Relaxed structures: Fm-3m KH(100) on I-42d CuInS2(110)

8 cells of KH(100) on 3 of CuInS2(110), with [010] along [001]; the film is strained by +3.7% and −1.3% in the plane and +0.0% along its normal. The learned potential PET-MAD placed the film on the substrate, for up to three pairs of terminations. DFT then relaxed up to 6 Å on each side of the interface, with the rest of the substrate held and the rest of the film rigid, and the same atoms of each slab alone.

The interface (36 Cu, 56 H, 36 In, 56 K and 72 S atoms), relaxed in r2SCAN+rVV10:
256
Lattice="-9.0945 6.3681 0 -2.1414 -12.7362 0 0 0 56" pbc="T T F"
S -10.19 -2.599 7.272
S -3.413 -2.599 7.272
S -5.731 3.769 7.272
S -3.217 -11.893 7.396
S -5.534 -5.525 7.396
S -7.852 0.843 7.396
In -7.569 -6.739 8.004
In -9.886 -0.371 8.004
In -3.109 -0.371 8.004
Cu -2.995 -9.752 8.072
Cu -5.313 -3.384 8.072
Cu -7.631 2.984 8.072
Cu -6.86 -9.424 9.254
S -4.576 -8.82 9.341
Cu -9.178 -3.056 9.254
Cu -2.401 -3.056 9.254
S -6.894 -2.452 9.341
S -9.212 3.916 9.341
In -11.169 -6.338 9.421
In -4.392 -6.338 9.421
In -6.71 0.03 9.421
S -8.906 -5.392 9.561
S -2.13 -5.392 9.561
S -4.447 0.976 9.561
S -7.78 -8.672 11.246
S -10.098 -2.304 11.246
S -3.321 -2.304 11.246
In -3.325 -9.557 11.356
Cu -7.829 -6.369 11.356
In -5.642 -3.189 11.356
Cu -10.147 -0.001 11.356
Cu -3.37 -0.001 11.356
In -7.96 3.179 11.356
S -5.645 -5.664 11.481
S -7.963 0.704 11.481
S -1.186 0.704 11.481
S -9.049 -5.665 13.192
S -2.272 -5.665 13.192
S -4.59 0.704 13.192
Cu -4.459 -6.368 13.305
In -9.006 -3.184 13.305
In -2.229 -3.184 13.305
Cu -6.777 0 13.305
Cu 0 0 13.305
In -4.547 3.184 13.305
S -4.372 -8.664 13.418
S -6.69 -2.296 13.418
S -9.008 4.072 13.418
S -3.213 -11.848 15.136
S -5.531 -5.48 15.136
S -7.849 0.888 15.136
Cu -3.3 -9.552 15.249
In -7.847 -6.368 15.249
In -1.071 -6.368 15.249
Cu -5.618 -3.184 15.249
In -3.388 0 15.249
Cu -7.936 3.184 15.249
S -10.208 -2.481 15.361
S -3.431 -2.48 15.361
S -5.749 3.888 15.361
S -4.502 -8.849 17.079
S -6.819 -2.481 17.079
S -9.137 3.888 17.079
In -4.459 -6.368 17.192
Cu -9.006 -3.184 17.192
Cu -2.229 -3.184 17.192
In -6.777 0 17.192
In 0 0 17.192
Cu -4.547 3.184 17.192
S -8.919 -5.48 17.305
S -2.143 -5.48 17.305
S -4.46 0.888 17.305
S -7.761 -8.664 19.023
S -10.078 -2.296 19.023
S -3.302 -2.296 19.023
In -3.3 -9.552 19.136
Cu -7.847 -6.368 19.136
Cu -1.071 -6.368 19.136
In -5.618 -3.184 19.136
Cu -3.388 0 19.136
In -7.936 3.184 19.136
S -5.661 -5.665 19.249
S -7.978 0.704 19.249
S -1.202 0.704 19.249
S -9.049 -5.665 20.966
S -2.272 -5.665 20.966
S -4.59 0.704 20.966
Cu -4.459 -6.368 21.079
In -9.006 -3.184 21.079
In -2.229 -3.184 21.079
Cu -6.777 0 21.079
Cu 0 0 21.079
In -4.547 3.184 21.079
S -4.372 -8.664 21.192
S -6.69 -2.296 21.192
S -9.008 4.072 21.192
S -3.213 -11.848 22.91
S -5.531 -5.48 22.91
S -7.849 0.888 22.91
Cu -3.3 -9.552 23.023
In -7.847 -6.368 23.023
In -1.071 -6.368 23.023
Cu -5.618 -3.184 23.023
In -3.388 0 23.023
Cu -7.936 3.184 23.023
S -10.208 -2.481 23.136
S -3.431 -2.48 23.136
S -5.749 3.888 23.136
S -6.854 -2.474 24.82
S -9.133 3.886 24.834
S -4.483 -8.884 24.863
In -4.43 -6.411 24.919
Cu -2.2 -3.228 24.926
Cu -4.53 3.163 24.94
Cu -9.043 -3.183 24.999
In -6.782 0.008 24.964
In -0.008 0 24.971
S -8.925 -5.478 25.094
S -2.128 -5.507 25.106
S -4.46 0.884 25.083
S -7.78 -8.664 26.726
S -3.284 -2.232 26.688
In -5.558 -3.175 26.799
In -3.286 -9.559 26.944
S -5.686 -5.662 26.949
S -10.065 -2.289 26.866
In -7.945 3.172 26.897
Cu -7.954 -6.378 26.998
Cu -3.525 0.046 27.036
S -8.051 0.681 27.01
S -1.225 0.697 27.05
Cu -1.243 -6.359 27.092
Cu -3.952 -6.516 28.14
Cu -6.361 -0.15 28.197
Cu -10.773 -6.499 28.265
In -2.267 -3.057 28.773
In -4.622 3.206 28.805
S -4.393 -8.606 28.942
In -8.923 -3.233 28.859
S -6.566 -2.34 28.917
S -8.981 4.092 28.944
S -8.837 -5.685 28.988
S -2.183 -5.514 28.988
S -4.5 0.763 28.955
H -7.497 -8.701 30.209
K -5.894 -5.339 30.195
H -3.133 -2.418 30.2
H -9.438 -2.729 30.483
K -2.226 -7.706 31.309
K -6.706 -0.426 31.492
K -2.756 0.105 31.484
K -7.544 3.013 31.629
K -10.502 -5.769 31.66
K -5.489 -9.005 32.046
K -2.061 -4.188 31.992
H -3.306 -10.433 32.077
H -4.381 -6.341 32.095
H -0.661 -1.687 32.147
H -8.993 0.711 32.077
H -5.114 1.624 32.194
H -10.042 -5.615 34.538
H -6.783 -0.974 34.555
K -3.314 -10.427 34.718
H -1.687 -8.017 34.692
K -4.006 -6.409 34.717
H -2.308 -4.066 34.714
K -8.519 -3.212 34.684
K -0.605 -1.66 34.736
H -2.915 -0.145 34.711
K -9.055 0.681 34.703
H -7.366 3.211 34.686
H -5.63 -8.801 34.763
K -7.834 -7.189 34.814
H -6.3 -4.778 34.819
K -4.558 -2.501 34.8
K -5.149 1.504 34.753
H -3.341 -10.416 37.527
K -5.615 -8.824 37.527
K -1.669 -8.028 37.527
H -7.888 -7.232 37.527
H -3.942 -6.436 37.527
K -10.162 -5.64 37.527
K -6.216 -4.844 37.527
K -2.27 -4.048 37.527
H -8.49 -3.252 37.527
H -4.544 -2.456 37.527
H -0.598 -1.66 37.527
K -6.817 -0.864 37.527
K -2.872 -0.067 37.527
H -9.091 0.728 37.527
H -5.145 1.524 37.527
K -7.419 3.116 37.527
K -3.341 -10.416 40.338
H -5.615 -8.824 40.338
H -1.669 -8.028 40.338
K -7.888 -7.232 40.338
K -3.942 -6.436 40.338
H -10.162 -5.64 40.338
H -6.216 -4.844 40.338
H -2.27 -4.048 40.338
K -8.49 -3.252 40.338
K -4.544 -2.456 40.338
K -0.598 -1.66 40.338
H -6.817 -0.864 40.338
H -2.872 -0.067 40.338
K -9.091 0.728 40.338
K -5.145 1.524 40.338
H -7.419 3.116 40.338
H -3.341 -10.416 43.149
K -5.615 -8.824 43.149
K -1.669 -8.028 43.149
H -7.888 -7.232 43.149
H -3.942 -6.436 43.149
K -10.162 -5.64 43.149
K -6.216 -4.844 43.149
K -2.27 -4.048 43.149
H -8.49 -3.252 43.149
H -4.544 -2.456 43.149
H -0.598 -1.66 43.149
K -6.817 -0.864 43.149
K -2.872 -0.067 43.149
H -9.091 0.728 43.149
H -5.145 1.524 43.149
K -7.419 3.116 43.149
K -3.332 -10.407 45.954
H -5.618 -8.825 45.961
H -1.672 -8.029 45.961
K -7.879 -7.223 45.954
K -3.933 -6.427 45.954
H -10.165 -5.641 45.961
H -6.219 -4.845 45.961
H -2.274 -4.048 45.961
K -8.48 -3.243 45.954
K -4.534 -2.447 45.954
K -0.589 -1.651 45.954
H -6.821 -0.865 45.961
H -2.875 -0.069 45.961
K -9.082 0.737 45.954
K -5.136 1.533 45.954
H -7.422 3.116 45.961
H -3.347 -10.418 48.719
H -7.894 -7.234 48.719
H -3.948 -6.438 48.719
H -8.495 -3.254 48.719
H -4.55 -2.458 48.719
H -0.604 -1.662 48.719
H -9.097 0.726 48.719
H -5.151 1.522 48.719
K -5.615 -8.823 48.763
K -1.669 -8.027 48.763
K -10.162 -5.639 48.763
K -6.216 -4.843 48.763
K -2.271 -4.047 48.763
K -6.818 -0.863 48.763
K -2.872 -0.067 48.763
K -7.419 3.117 48.763

The strained slab of Fm-3m KH(100) alone (56 H and 56 K atoms), relaxed in r2SCAN+rVV10:
112
Lattice="-9.0945 6.3681 0 -2.1414 -12.7362 0 0 0 30.24" pbc="T T F"
H -3.341 -10.418 6.749
K -5.613 -8.826 6.704
K -1.664 -8.029 6.702
H -3.943 -6.436 6.747
K -10.157 -5.641 6.7
K -6.211 -4.845 6.705
K -2.273 -4.056 6.701
H -8.491 -3.254 6.742
H -4.549 -2.458 6.746
H -0.602 -1.663 6.744
K -6.818 -0.861 6.695
K -2.87 -0.066 6.702
H -9.095 0.728 6.746
H -5.148 1.526 6.747
K -7.418 3.12 6.701
H -7.889 -7.231 6.752
K -3.331 -10.416 9.518
H -5.61 -8.834 9.509
H -1.667 -8.029 9.508
K -7.88 -7.227 9.521
K -3.929 -6.422 9.523
H -10.16 -5.644 9.508
H -6.216 -4.845 9.511
H -2.269 -4.05 9.513
K -8.482 -3.244 9.519
K -4.538 -2.448 9.52
K -0.589 -1.657 9.52
H -6.819 -0.862 9.505
H -2.874 -0.076 9.507
K -9.08 0.733 9.52
K -5.138 1.53 9.519
H -7.417 3.115 9.507
H -3.333 -10.421 12.309
K -5.606 -8.829 12.309
K -1.661 -8.033 12.309
H -7.88 -7.237 12.309
H -3.934 -6.441 12.309
K -10.154 -5.645 12.309
K -6.208 -4.849 12.309
K -2.262 -4.053 12.309
H -8.482 -3.257 12.309
H -4.536 -2.461 12.309
H -0.59 -1.665 12.309
K -6.809 -0.869 12.309
K -2.864 -0.073 12.309
H -9.083 0.723 12.309
H -5.137 1.519 12.309
K -7.411 3.111 12.309
K -3.333 -10.421 15.12
H -5.606 -8.829 15.12
H -1.661 -8.033 15.12
K -7.88 -7.237 15.12
K -3.934 -6.441 15.12
H -10.154 -5.645 15.12
H -6.208 -4.849 15.12
H -2.262 -4.053 15.12
K -8.482 -3.257 15.12
K -4.536 -2.461 15.12
K -0.59 -1.665 15.12
H -6.809 -0.869 15.12
H -2.864 -0.073 15.12
K -9.083 0.723 15.12
K -5.137 1.519 15.12
H -7.411 3.111 15.12
H -3.333 -10.421 17.931
K -5.606 -8.829 17.931
K -1.661 -8.033 17.931
H -7.88 -7.237 17.931
H -3.934 -6.441 17.931
K -10.154 -5.645 17.931
K -6.208 -4.849 17.931
K -2.262 -4.053 17.931
H -8.482 -3.257 17.931
H -4.536 -2.461 17.931
H -0.59 -1.665 17.931
K -6.809 -0.869 17.931
K -2.864 -0.073 17.931
H -9.083 0.723 17.931
H -5.137 1.519 17.931
K -7.411 3.111 17.931
K -3.323 -10.412 20.736
H -5.61 -8.83 20.743
H -1.664 -8.034 20.743
K -7.87 -7.228 20.736
K -3.925 -6.432 20.736
H -10.157 -5.646 20.743
H -6.211 -4.85 20.743
H -2.266 -4.054 20.743
K -8.472 -3.248 20.736
K -4.526 -2.452 20.736
K -0.581 -1.656 20.736
H -6.813 -0.87 20.743
H -2.867 -0.074 20.743
K -9.074 0.732 20.736
K -5.128 1.528 20.736
H -7.414 3.11 20.743
H -3.338 -10.423 23.501
K -5.607 -8.828 23.545
K -1.661 -8.032 23.545
H -7.886 -7.239 23.501
H -3.94 -6.443 23.501
K -10.154 -5.644 23.545
K -6.208 -4.848 23.545
K -2.262 -4.052 23.545
H -8.487 -3.259 23.501
H -4.541 -2.463 23.501
H -0.596 -1.667 23.501
K -6.81 -0.868 23.545
K -2.864 -0.072 23.545
H -9.089 0.721 23.501
H -5.143 1.517 23.501
K -7.411 3.112 23.545
